Relaxed structures from a DFT study of the 180° domain wall on (10-10) in wurtzite Al0.741Mg0.130Zr0.130N

They can include metastable forms and reference structures, such as a clean host or a free molecule. Learned potentials proposed many of the starting structures, and made any amorphous part.

The alloy with the wall at one place (Al80Mg14N108Zr14), relaxed in r2SCAN+rVV10:
216
Lattice="10.0156 0 0.0077 0 9.649 -0.0112 0.0186 1.5807 25.0802" pbc="T T T"
N 7.534 8.607 0.838
Al 4.644 2.387 0.941
N 2.718 2.477 0.883
N 7.746 2.491 0.893
N 2.755 8.584 0.885
Al 4.758 8.667 0.894
Al 9.643 2.391 0.992
Al 4.65 5.569 1.006
Al 9.736 5.555 1.031
Mg 9.635 8.676 0.997
N 2.791 5.549 1.065
N 7.779 5.58 1.08
N 5.025 0.726 1.73
Mg 7.196 0.707 1.714
Zr 2.188 0.694 1.796
N 0.265 3.956 1.839
Al 7.155 3.977 1.832
N 0.134 0.809 1.916
N 5.252 3.938 1.86
Al 2.163 4.012 1.866
Al 2.162 7.072 1.906
N 5.236 7.12 1.917
Al 7.147 7.171 1.899
N 0.297 7.029 1.973
N 2.745 3.997 3.643
N 7.787 4.129 3.599
Zr 4.782 0.708 3.734
Al 9.602 0.667 3.72
Al 4.614 3.996 3.703
Al 9.707 4.005 3.662
Al 4.619 7.034 3.693
N 7.782 7.122 3.726
Al 9.692 7.084 3.738
N 2.719 0.585 3.779
N 7.634 0.561 3.761
N 2.731 7.137 3.761
N 9.888 2.338 4.53
Al 2.177 5.495 4.649
N 5.258 5.527 4.641
Al 7.162 5.577 4.614
N 5.341 8.547 4.589
N 0.166 8.723 4.644
Mg 2.035 2.364 4.676
Zr 7.473 2.393 4.677
N 5.243 2.48 4.712
N 0.259 5.521 4.66
Al 7.253 8.631 4.655
Al 2.079 8.681 4.658
N 2.819 5.383 6.408
N 7.738 5.449 6.431
N 2.713 8.803 6.418
Al 4.587 2.415 6.533
Al 4.669 5.422 6.494
Al 9.679 5.501 6.491
Zr 4.723 8.631 6.541
N 7.649 8.707 6.535
Al 9.64 8.686 6.522
N 2.709 2.275 6.617
Mg 9.787 2.348 6.61
N 7.702 2.335 6.67
N 0.23 0.531 7.429
Al 2.092 0.677 7.379
Al 7.224 0.729 7.398
N 5.298 0.805 7.385
Al 2.176 3.921 7.435
Mg 2.113 7.04 7.403
Al 7.259 7.002 7.396
N 0.047 7.104 7.398
N 5.264 3.907 7.462
Al 7.158 3.93 7.463
N 0.303 4.087 7.486
N 5.331 6.933 7.522
Al 9.727 0.74 9.193
N 7.756 0.812 9.201
N 2.819 3.787 9.204
N 7.771 3.942 9.244
N 7.771 6.949 9.215
Al 9.711 6.979 9.246
N 2.594 0.654 9.269
Al 4.654 3.93 9.289
Al 9.697 3.995 9.258
Al 4.641 7.056 9.339
N 2.823 7.264 9.278
Zr 4.669 0.734 9.376
N 0.155 2.33 9.968
Al 2.036 2.348 10.057
Al 7.144 5.429 10.143
Al 2.052 8.674 10.102
N 5.398 2.416 10.231
Al 7.341 2.397 10.178
Mg 2.291 5.514 10.2
N 5.213 5.499 10.179
Zr 7.539 8.713 10.213
N 10.008 8.712 10.208
N 0.16 5.514 10.255
N 5.362 8.633 10.259
N 2.267 2.256 11.879
Mg 0.16 2.338 12.035
N 7.223 5.379 12.016
N 2.217 8.649 11.976
Al 5.489 2.348 12.141
N 7.459 2.283 12.081
Al 5.261 5.434 12.085
Al 0.445 5.509 12.134
Al 0.308 8.709 12.145
N 2.296 5.621 12.239
Al 5.389 8.747 12.175
N 7.304 8.848 12.267
Mg 2.854 3.864 12.946
N 4.878 3.86 12.905
Al 7.912 3.894 13.017
Al 2.881 7.15 12.951
N 4.858 7.146 13.005
Zr 2.725 10.378 12.989
N 4.86 10.361 12.977
N 9.768 4.046 13.07
Zr 7.789 7.012 13.091
N 9.836 7.133 13.057
N 9.851 10.227 13.131
Al 7.958 10.425 13.12
Al 0.278 3.835 14.84
Mg 5.4 3.849 14.827
N 2.277 7.349 14.771
N 7.254 10.498 14.83
N 2.177 3.699 14.933
N 7.482 3.936 14.856
Al 0.373 7.237 14.882
Al 5.318 7.159 14.889
Al 5.391 10.381 14.899
N 7.208 6.971 15.014
Al 0.328 10.322 14.96
N 2.23 10.36 15.043
Zr 2.625 5.501 15.715
N 4.676 5.599 15.7
N 9.769 2.26 15.836
Al 7.869 2.352 15.761
Al 7.97 5.444 15.827
N 9.977 5.553 15.789
N 9.879 8.743 15.849
Al 2.873 8.797 15.842
N 4.787 8.767 15.762
Mg 7.825 8.772 15.812
N 4.721 2.185 15.874
Al 2.853 2.251 15.896
Al 5.305 2.238 17.633
Al 0.389 2.304 17.628
N 7.214 2.405 17.569
N 7.336 5.388 17.596
Al 0.437 8.728 17.612
Al 5.29 8.78 17.636
N 2.28 2.267 17.715
Al 0.364 5.468 17.663
Zr 5.284 5.482 17.652
N 2.343 8.74 17.682
N 7.139 8.762 17.694
N 2.342 5.47 17.807
N 9.934 7.111 18.448
N 9.778 3.881 18.451
Mg 7.86 7.106 18.55
N 4.721 7.233 18.515
N 4.735 3.727 18.639
Al 7.907 3.887 18.553
Al 2.842 7.162 18.637
Al 2.866 10.341 18.625
N 4.804 10.342 18.64
N 9.909 10.318 18.608
Zr 7.805 10.364 18.608
Al 2.829 3.803 18.676
Mg 0.331 3.811 20.435
Al 5.364 3.786 20.429
N 7.306 3.842 20.401
Mg 5.438 7.189 20.436
N 2.315 10.34 20.447
N 2.369 3.832 20.46
Zr 0.197 7.107 20.476
N 2.336 7.121 20.476
Al 5.296 10.332 20.516
Al 0.414 10.388 20.491
N 7.559 7.11 20.598
N 7.205 10.359 20.593
N 4.761 5.392 21.196
Al 2.855 5.433 21.274
Al 7.88 5.421 21.345
N 9.747 2.18 21.442
Al 2.874 2.284 21.39
N 4.793 2.273 21.422
Al 7.887 2.287 21.434
Al 2.888 8.753 21.386
Al 7.864 8.781 21.392
N 9.767 8.875 21.433
N 9.759 5.428 21.542
N 4.754 8.815 21.452
N 2.391 5.395 23.128
N 2.234 8.833 23.124
N 7.263 8.883 23.147
Al 0.352 2.241 23.217
Al 5.389 2.224 23.236
N 2.269 2.252 23.233
N 7.267 5.337 23.15
Zr 5.164 5.467 23.178
Al 0.378 8.828 23.237
Al 5.358 8.821 23.206
N 7.281 2.311 23.252
Al 0.443 5.426 23.262
Al 2.8 3.834 24.072
Al 7.924 3.849 24.116
Zr 7.719 7.144 24.123
Al 2.863 10.292 24.056
N 4.78 10.332 24.104
N 9.771 10.348 24.064
Al 7.889 10.374 24.114
N 4.74 3.733 24.163
N 9.865 3.862 24.157
N 9.924 7.109 24.152
Mg 2.582 7.16 24.162
N 5.152 7.236 24.241

The alloy with the wall at one place (Al80Mg14N108Zr14), relaxed in r2SCAN+rVV10:
216
Lattice="10.0156 0 0 0 9.649 0 0.0378 1.5516 25.082" pbc="T T T"
N 7.537 8.616 0.844
Al 4.646 2.391 0.94
N 2.72 2.481 0.883
N 7.749 2.496 0.895
N 2.757 8.591 0.888
Al 4.762 8.673 0.895
Al 9.646 2.395 0.99
Al 4.651 5.571 0.994
Al 9.737 5.56 1.03
Mg 9.638 8.684 0.995
N 2.791 5.554 1.061
N 7.782 5.584 1.081
N 5.025 0.732 1.734
Mg 7.197 0.715 1.72
Zr 2.197 0.7 1.802
N 5.255 3.947 1.849
N 0.265 3.96 1.847
Al 7.158 3.981 1.834
N 0.141 0.816 1.926
Al 2.163 4.016 1.863
Al 2.162 7.077 1.901
N 5.241 7.117 1.901
Al 7.151 7.175 1.899
N 0.298 7.035 1.979
N 2.746 4.002 3.637
N 7.792 4.135 3.603
Zr 4.793 0.727 3.74
Al 9.611 0.676 3.723
Al 4.618 4.01 3.688
Al 9.712 4.014 3.668
Al 4.622 7.036 3.671
N 7.791 7.126 3.728
Al 9.698 7.092 3.742
N 2.726 0.598 3.787
N 7.644 0.577 3.766
N 2.734 7.144 3.753
N 9.887 2.343 4.546
N 5.364 8.546 4.539
Al 2.177 5.499 4.636
N 5.256 5.538 4.634
Al 7.158 5.584 4.614
Al 7.272 8.641 4.648
Al 2.081 8.688 4.648
Mg 2.024 2.376 4.676
Zr 7.495 2.403 4.69
N 5.266 2.514 4.684
N 0.26 5.534 4.672
N 0.169 8.735 4.667
N 2.821 5.385 6.392
N 7.733 5.443 6.432
N 2.732 8.783 6.401
Al 4.586 2.442 6.486
Al 4.669 5.418 6.496
Al 9.656 5.499 6.501
Zr 4.74 8.589 6.481
N 7.666 8.731 6.538
N 2.729 2.298 6.605
Al 9.656 8.711 6.561
N 7.723 2.323 6.698
Mg 9.784 2.308 6.664
N 5.25 0.798 7.207
Mg 2.109 7.039 7.337
Al 2.187 0.677 7.35
Al 7.179 0.729 7.371
Al 2.163 3.928 7.399
N 5.256 3.901 7.445
N 0.271 4.075 7.448
Al 7.364 7.016 7.407
N 9.951 7.104 7.446
N 0.319 0.519 7.492
Al 7.182 3.927 7.451
N 5.348 6.919 7.483
N 7.16 0.817 9.249
Al 0.461 0.702 9.329
N 2.553 0.674 9.303
Zr 4.975 0.751 9.278
N 2.27 3.842 9.264
Al 0.383 3.928 9.305
N 7.284 3.925 9.329
N 7.322 7.002 9.316
Al 0.37 7.081 9.319
N 2.207 7.2 9.308
Al 5.349 3.989 9.359
Al 5.372 6.975 9.368
N 9.762 2.276 10.014
Al 2.815 2.409 10.209
Al 7.908 2.361 10.151
Al 7.921 5.426 10.223
Al 2.814 8.613 10.202
Zr 7.82 8.782 10.19
N 4.765 2.453 10.302
Mg 2.803 5.527 10.26
N 4.861 5.504 10.266
N 9.808 5.51 10.28
N 4.826 8.58 10.29
N 9.879 8.77 10.271
N 2.261 2.272 11.934
Mg 0.229 2.334 12.027
N 7.394 2.283 12.018
N 7.266 5.398 12.005
N 2.296 8.649 12.016
Al 5.453 2.359 12.108
Al 5.324 5.431 12.064
Al 0.42 5.503 12.133
Al 0.386 8.711 12.126
Al 5.312 8.739 12.146
N 2.246 5.625 12.23
N 7.215 8.87 12.157
N 4.908 3.88 12.922
Mg 2.868 3.895 12.983
Al 7.886 3.88 13.014
Al 2.891 7.119 12.988
N 4.872 7.128 13.027
N 9.821 7.149 13.033
N 4.846 10.367 12.994
N 9.752 4.025 13.056
Zr 7.763 7.064 13.068
N 9.842 10.215 13.11
Zr 2.739 10.388 13.05
Al 7.928 10.427 13.071
Al 0.266 3.824 14.836
Mg 5.403 3.843 14.841
N 2.267 7.334 14.79
N 7.256 10.484 14.804
N 2.17 3.693 14.948
N 7.48 3.921 14.858
Al 5.319 7.149 14.896
Al 0.358 7.228 14.875
Al 5.392 10.374 14.895
N 7.212 6.967 14.999
Al 0.304 10.311 14.957
N 2.21 10.349 15.076
Zr 2.616 5.492 15.74
N 4.67 5.594 15.717
Al 7.865 2.337 15.754
N 9.762 2.251 15.83
Al 7.968 5.438 15.815
N 9.972 5.544 15.779
N 9.869 8.731 15.843
N 4.782 8.76 15.768
Mg 7.82 8.765 15.811
Al 2.847 2.245 15.913
N 4.716 2.174 15.878
Al 2.868 8.784 15.858
Al 5.3 2.23 17.636
Al 0.383 2.297 17.629
N 7.21 2.395 17.565
N 7.336 5.384 17.59
Al 0.431 8.721 17.613
Al 5.285 8.774 17.639
N 2.275 2.263 17.726
Al 0.351 5.462 17.665
Zr 5.284 5.477 17.662
N 2.337 8.732 17.694
N 7.134 8.757 17.693
N 2.33 5.465 17.825
N 9.772 3.873 18.445
N 9.928 7.105 18.444
Al 7.902 3.88 18.549
N 4.717 7.229 18.522
N 4.731 3.72 18.643
Mg 7.856 7.102 18.55
Al 2.838 7.157 18.647
Al 2.861 10.334 18.632
N 4.8 10.336 18.644
N 9.904 10.311 18.603
Zr 7.801 10.358 18.61
Al 2.825 3.797 18.685
Mg 0.328 3.808 20.436
Al 5.362 3.781 20.431
N 7.303 3.838 20.4
Mg 5.436 7.188 20.44
N 2.365 3.828 20.467
Zr 0.193 7.105 20.479
N 2.332 7.119 20.484
N 2.312 10.337 20.453
Al 5.293 10.329 20.519
Al 0.411 10.385 20.494
N 7.556 7.108 20.6
N 7.203 10.357 20.596
N 4.76 5.389 21.196
Al 2.853 5.43 21.277
Al 7.879 5.418 21.345
N 9.745 2.177 21.438
Al 2.872 2.281 21.394
N 4.791 2.271 21.425
Al 7.885 2.284 21.436
Al 2.886 8.752 21.391
Al 7.863 8.78 21.395
N 9.765 8.873 21.43
N 9.757 5.425 21.536
N 4.752 8.813 21.455
N 2.389 5.393 23.131
N 2.233 8.835 23.129
Al 0.353 2.241 23.22
Al 5.39 2.223 23.238
N 2.268 2.251 23.236
N 7.269 5.334 23.151
Zr 5.167 5.465 23.177
Al 0.378 8.829 23.241
Al 5.359 8.821 23.208
N 7.265 8.882 23.152
N 7.282 2.311 23.255
Al 0.443 5.424 23.264
Al 2.8 3.834 24.073
Al 7.926 3.849 24.119
Zr 7.722 7.142 24.124
N 9.926 7.108 24.148
Al 2.864 10.293 24.059
N 4.782 10.333 24.105
N 9.771 10.349 24.062
Al 7.89 10.375 24.119
N 4.74 3.732 24.164
N 9.866 3.861 24.154
Mg 2.579 7.159 24.159
N 5.153 7.234 24.234

The alloy with the wall at one place (Al80Mg14N108Zr14), relaxed in r2SCAN+rVV10:
216
Lattice="10.0156 0 0 0 9.649 0 0.0378 1.5516 25.082" pbc="T T T"
N 7.543 8.609 0.841
Al 4.653 2.388 0.945
N 2.728 2.478 0.888
N 7.755 2.494 0.896
N 2.764 8.586 0.89
Al 4.767 8.669 0.898
Al 9.652 2.392 0.987
Al 4.66 5.57 1.008
Al 9.745 5.557 1.028
Mg 9.645 8.677 0.992
N 2.801 5.552 1.07
N 7.788 5.582 1.083
N 5.035 0.727 1.734
Mg 7.206 0.709 1.718
Zr 2.198 0.696 1.802
N 0.275 3.957 1.841
Al 7.165 3.98 1.835
N 0.143 0.811 1.918
N 5.263 3.94 1.861
Al 2.173 4.014 1.87
Al 2.172 7.074 1.91
N 5.247 7.121 1.918
Al 7.158 7.173 1.903
N 0.307 7.031 1.977
N 2.756 4.001 3.646
N 7.8 4.134 3.601
Zr 4.794 0.711 3.739
Al 9.614 0.67 3.715
Al 4.625 4.001 3.703
Al 9.72 4.008 3.659
Al 4.63 7.038 3.693
N 7.795 7.125 3.729
Al 9.705 7.087 3.737
N 2.732 0.59 3.784
N 7.646 0.564 3.764
N 2.743 7.142 3.764
N 9.903 2.34 4.523
N 5.273 5.533 4.64
Al 7.178 5.581 4.619
N 5.354 8.548 4.589
Mg 2.05 2.369 4.684
Zr 7.484 2.397 4.677
N 5.255 2.487 4.71
N 0.271 5.524 4.666
Al 2.189 5.499 4.651
Al 7.268 8.634 4.659
N 0.179 8.729 4.65
Al 2.091 8.687 4.664
N 2.832 5.389 6.406
N 7.755 5.452 6.436
N 2.727 8.813 6.424
Al 4.604 2.425 6.529
Al 4.683 5.428 6.488
Al 9.694 5.501 6.493
Zr 4.736 8.629 6.539
N 7.666 8.71 6.537
Al 9.655 8.694 6.523
N 2.728 2.28 6.628
Mg 9.798 2.346 6.599
N 7.716 2.341 6.668
Al 2.097 0.685 7.39
Al 7.257 0.734 7.401
N 5.324 0.807 7.364
Al 2.19 3.931 7.442
Mg 2.124 7.044 7.407
Al 7.286 7.004 7.405
N 0.06 7.109 7.398
N 0.235 0.542 7.45
N 5.283 3.92 7.457
Al 7.18 3.934 7.471
N 0.315 4.076 7.488
N 5.351 6.933 7.529
Al 9.774 0.742 9.23
N 7.773 0.818 9.21
N 2.835 3.832 9.205
N 7.8 6.969 9.227
Al 9.738 7.018 9.243
N 2.61 0.664 9.274
Zr 4.659 0.747 9.331
N 7.784 3.929 9.253
Al 4.672 3.975 9.274
Al 9.725 3.965 9.254
Al 4.645 7.029 9.331
N 2.829 7.252 9.275
N 0.255 2.329 10.048
Al 2.119 2.379 10.106
Al 2.102 8.67 10.146
N 5.355 2.432 10.202
Al 7.266 2.4 10.2
Al 7.179 5.431 10.177
N 0.189 5.516 10.22
Mg 2.252 5.528 10.239
N 5.27 5.513 10.239
N 0.113 8.721 10.219
Zr 7.415 8.725 10.198
N 5.319 8.638 10.277
N 2.867 2.321 11.835
N 7.641 2.276 12.013
Al 4.75 2.415 12.019
N 7.801 5.383 11.955
Al 9.735 5.428 12.019
N 2.763 8.627 11.954
Mg 9.704 2.307 12.056
Al 4.684 5.519 12.107
Al 4.679 8.649 12.094
Al 9.772 8.803 12.123
N 2.854 5.656 12.205
N 7.859 8.925 12.193
Mg 2.212 3.927 12.919
N 5.325 3.937 12.854
Al 7.24 3.853 12.942
Al 2.112 7.126 12.912
Al 7.105 0.82 12.99
N 0.162 3.99 13.029
N 0.067 7.129 12.968
N 5.339 7.159 12.997
N 5.079 10.334 12.951
Zr 2.428 10.377 13.018
Zr 7.467 7.061 13.061
N 0.362 10.257 13.069
Al 0.257 3.83 14.844
N 7.483 3.929 14.826
N 2.196 7.345 14.792
N 7.189 10.493 14.825
Mg 5.341 3.85 14.863
Al 0.284 7.22 14.905
Al 5.366 7.171 14.918
Al 5.319 10.369 14.943
N 2.204 3.702 14.989
Al 0.365 10.327 14.974
N 7.29 6.986 15.056
N 2.297 10.355 15.111
Al 7.862 2.338 15.718
Zr 2.641 5.516 15.714
N 4.694 5.622 15.7
N 9.766 2.247 15.823
Al 7.974 5.421 15.816
N 9.953 5.533 15.789
N 4.772 8.742 15.785
Mg 7.826 8.813 15.804
N 9.863 8.765 15.835
N 4.718 2.196 15.904
Al 2.866 2.258 15.942
Al 2.866 8.764 15.859
Al 0.384 2.298 17.633
N 7.226 2.396 17.556
N 7.332 5.374 17.595
Al 0.432 8.726 17.612
Al 5.319 2.236 17.652
N 2.273 2.263 17.742
Al 0.365 5.459 17.661
Zr 5.287 5.478 17.663
N 2.338 8.726 17.696
Al 5.291 8.772 17.654
N 7.139 8.765 17.692
N 2.347 5.467 17.808
N 9.779 3.875 18.447
N 9.933 7.106 18.432
Mg 7.86 7.101 18.536
N 4.723 7.226 18.529
N 4.738 3.723 18.649
Al 7.909 3.878 18.551
Al 2.841 7.153 18.648
Al 2.864 10.333 18.635
N 4.805 10.338 18.648
N 9.91 10.311 18.605
Zr 7.808 10.362 18.611
Al 2.829 3.801 18.687
Mg 0.335 3.808 20.438
Al 5.368 3.783 20.438
N 7.31 3.836 20.403
Mg 5.446 7.185 20.445
N 2.372 3.831 20.47
Zr 0.193 7.104 20.472
N 2.334 7.117 20.484
N 2.318 10.334 20.456
Al 5.299 10.328 20.524
Al 0.418 10.384 20.495
N 7.567 7.107 20.593
N 7.208 10.357 20.597
N 4.766 5.39 21.203
Al 2.858 5.432 21.282
Al 7.885 5.417 21.345
N 9.752 2.176 21.438
Al 2.878 2.281 21.396
N 4.797 2.27 21.428
Al 7.891 2.283 21.438
Al 2.892 8.748 21.393
Al 7.869 8.778 21.393
N 9.772 8.87 21.428
N 9.763 5.426 21.536
N 4.758 8.81 21.458
N 2.396 5.393 23.136
N 2.24 8.831 23.132
N 7.271 8.88 23.15
Al 0.359 2.239 23.221
Al 5.395 2.223 23.242
N 2.275 2.25 23.239
N 7.274 5.335 23.151
Zr 5.171 5.466 23.185
Al 0.384 8.826 23.24
Al 5.366 8.819 23.212
N 7.287 2.31 23.256
Al 0.449 5.425 23.264
Al 2.806 3.833 24.078
Al 7.932 3.849 24.119
Zr 7.726 7.142 24.127
N 9.932 7.108 24.148
Al 2.87 10.29 24.062
N 4.788 10.331 24.108
N 9.777 10.346 24.059
Al 7.896 10.372 24.117
N 4.747 3.732 24.168
N 9.872 3.861 24.151
Mg 2.582 7.159 24.169
N 5.165 7.235 24.246

The alloy with the wall at one place (Al80Mg14N108Zr14), relaxed in r2SCAN+rVV10:
216
Lattice="10.0156 0 0 0 9.649 0 0.0378 1.5516 25.082" pbc="T T T"
N 7.541 8.61 0.846
Al 4.651 2.39 0.943
N 2.725 2.48 0.886
N 7.752 2.495 0.9
N 2.76 8.587 0.892
Al 4.764 8.669 0.9
Al 9.649 2.393 0.99
Al 4.656 5.569 1.008
Al 9.741 5.557 1.031
Mg 9.642 8.678 0.996
N 2.797 5.553 1.07
N 7.785 5.582 1.087
N 5.032 0.729 1.733
Mg 7.203 0.71 1.72
Zr 2.196 0.698 1.801
N 0.272 3.958 1.844
Al 7.162 3.98 1.84
N 0.141 0.812 1.92
N 5.26 3.941 1.863
Al 2.17 4.015 1.87
Al 2.169 7.075 1.911
N 5.244 7.12 1.918
Al 7.155 7.174 1.906
N 0.304 7.031 1.979
N 2.754 4.004 3.646
N 7.798 4.136 3.605
Zr 4.793 0.715 3.737
Al 9.612 0.673 3.717
Al 4.623 4.004 3.703
Al 9.718 4.01 3.661
Al 4.628 7.04 3.693
N 7.793 7.127 3.731
Al 9.702 7.089 3.74
N 2.73 0.593 3.783
N 7.644 0.567 3.766
N 2.741 7.144 3.764
N 9.902 2.343 4.526
N 5.271 5.535 4.641
Al 7.176 5.583 4.622
N 5.353 8.551 4.587
Mg 2.048 2.371 4.682
Zr 7.482 2.4 4.681
N 5.254 2.49 4.709
N 0.269 5.526 4.668
Al 2.187 5.502 4.65
Al 7.267 8.637 4.659
N 0.177 8.732 4.652
Al 2.09 8.69 4.663
N 2.831 5.394 6.406
N 7.754 5.457 6.439
N 2.726 8.817 6.422
Al 4.604 2.43 6.526
Al 4.682 5.432 6.487
Al 9.693 5.506 6.496
Zr 4.735 8.634 6.535
N 7.666 8.714 6.538
Al 9.655 8.698 6.525
N 2.727 2.285 6.625
Mg 9.797 2.351 6.603
N 7.717 2.346 6.671
Al 2.095 0.689 7.387
Al 7.26 0.738 7.403
N 5.326 0.811 7.358
Al 2.188 3.935 7.44
Al 7.283 7.009 7.405
N 0.061 7.113 7.4
Mg 2.124 7.05 7.405
N 0.234 0.546 7.453
N 5.284 3.924 7.455
Al 7.181 3.939 7.475
N 0.314 4.082 7.494
N 5.349 6.938 7.526
Al 9.777 0.747 9.235
N 7.778 0.824 9.213
N 2.836 3.839 9.2
N 7.798 6.975 9.225
Al 9.736 7.02 9.245
N 2.608 0.67 9.266
Zr 4.658 0.75 9.321
N 7.783 3.933 9.261
Al 4.673 3.978 9.27
Al 9.723 3.971 9.261
Al 4.646 7.036 9.329
N 2.83 7.26 9.273
N 0.262 2.336 10.051
Al 2.127 2.386 10.104
Al 2.101 8.678 10.143
N 5.352 2.432 10.195
Al 7.26 2.401 10.202
Al 7.189 5.439 10.185
N 0.176 5.521 10.234
Mg 2.239 5.533 10.229
N 5.277 5.518 10.229
N 0.11 8.72 10.224
Zr 7.426 8.729 10.202
N 5.326 8.648 10.274
N 2.879 2.318 11.831
N 2.761 8.663 11.945
N 7.63 2.276 12.017
Mg 9.689 2.33 12.043
Al 4.772 2.403 12.021
N 7.804 5.42 11.975
Al 4.659 5.506 12.071
Al 9.751 5.464 12.052
Al 4.672 8.698 12.079
Al 9.787 8.758 12.137
N 2.836 5.641 12.176
N 7.866 8.88 12.203
N 5.351 3.948 12.839
Mg 2.171 3.929 12.939
Al 7.229 3.858 12.945
Al 2.152 7.127 12.933
Al 7.149 0.81 13.039
N 0.186 7.13 13.013
N 5.263 7.168 12.99
N 5.159 10.344 12.985
Zr 2.341 10.397 13.004
N 0.143 3.998 13.069
Zr 7.331 7.072 13.072
N 0.317 10.264 13.068
N 2.757 7.335 14.729
Mg 4.78 3.799 14.757
N 7.724 3.913 14.835
Al 9.689 3.895 14.843
Al 4.664 7.263 14.807
N 7.818 10.479 14.773
N 2.753 3.712 14.897
Al 9.779 7.103 14.931
Al 4.722 10.334 14.941
Al 9.684 10.366 14.865
N 7.896 6.963 15.001
N 2.823 10.363 15.039
Al 7.193 2.314 15.717
Zr 2.444 5.478 15.701
N 5.115 5.644 15.653
N 5.32 2.176 15.814
N 0.245 2.284 15.773
Al 2.182 2.265 15.84
Al 7.158 5.441 15.762
N 0.327 5.488 15.772
N 5.172 8.746 15.75
N 0.26 8.756 15.761
Al 2.22 8.784 15.798
Mg 7.275 8.771 15.751
N 7.286 2.389 17.625
N 7.195 5.358 17.63
Al 5.306 8.769 17.634
Al 5.339 2.22 17.664
Al 0.349 2.304 17.678
N 2.263 2.252 17.736
Al 0.391 5.451 17.661
Zr 5.138 5.489 17.711
Al 0.389 8.725 17.655
N 2.297 8.736 17.705
N 7.183 8.742 17.737
N 2.441 5.456 17.828
N 9.913 7.082 18.414
N 9.767 3.902 18.453
Mg 7.842 7.053 18.522
N 4.693 7.275 18.548
Al 7.892 3.9 18.552
Al 2.871 10.328 18.609
N 4.806 10.328 18.631
Zr 7.81 10.347 18.646
N 9.902 10.313 18.618
N 4.729 3.668 18.663
Al 2.838 3.76 18.693
Al 2.827 7.186 18.654
Mg 0.324 3.808 20.447
Al 5.37 3.769 20.438
N 7.31 3.834 20.416
Mg 5.448 7.192 20.443
N 2.321 10.331 20.447
N 2.358 3.82 20.471
Zr 0.167 7.095 20.471
N 2.308 7.117 20.486
Al 5.287 10.322 20.524
Al 0.423 10.379 20.508
N 7.571 7.1 20.596
N 7.193 10.352 20.626
N 4.758 5.388 21.183
Al 2.847 5.428 21.27
N 9.747 2.17 21.442
Al 2.873 2.276 21.398
N 4.79 2.264 21.435
Al 7.885 2.28 21.447
Al 7.876 5.411 21.355
Al 2.882 8.744 21.392
Al 7.862 8.773 21.403
N 9.768 8.864 21.431
N 9.757 5.424 21.545
N 4.748 8.805 21.463
N 2.396 5.392 23.131
N 2.234 8.831 23.133
Al 0.354 2.237 23.225
N 2.27 2.247 23.241
Al 5.392 2.219 23.244
N 7.262 5.331 23.156
Zr 5.158 5.465 23.172
Al 0.379 8.821 23.245
Al 5.359 8.816 23.214
N 7.265 8.873 23.16
N 7.283 2.308 23.265
Al 0.448 5.424 23.27
Al 2.803 3.832 24.076
Al 7.926 3.847 24.124
Zr 7.719 7.134 24.132
Al 2.866 10.288 24.063
N 4.784 10.328 24.111
N 9.772 10.342 24.061
Al 7.891 10.368 24.122
N 4.744 3.733 24.165
N 9.867 3.86 24.154
N 9.926 7.104 24.151
Mg 2.587 7.158 24.166
N 5.153 7.228 24.244
